Relaxed crystal structures

PbSn3 (P-4m2), relaxed in r2SCAN:
{"group": "P-4m2", "cell": {"a": 4.706, "c": 6.68}, "sites": [["Sn", "1a", 0, 0, 0], ["Sn", "2g", 0, 0.5, 0.2434], ["Pb", "1c", 0.5, 0.5, 0.5]]}

PbSn (F-43m), relaxed in r2SCAN+rVV10:
{"group": "F-43m", "cell": {"a": 6.718}, "sites": [["Sn", "4a", 0, 0, 0], ["Pb", "4c", 0.25, 0.25, 0.25]]}
